Relaxed crystal structures

EuCuSF (P4/nmm), relaxed in r2SCAN:
{"group": "P4/nmm", "origin": 2, "cell": {"a": 3.898, "c": 8.601}, "sites": [["Eu", "2c", 0.25, 0.25, 0.1751], ["Cu", "2b", 0.75, 0.25, 0.5], ["S", "2c", 0.25, 0.25, 0.6641], ["F", "2a", 0.75, 0.25, 0]]}
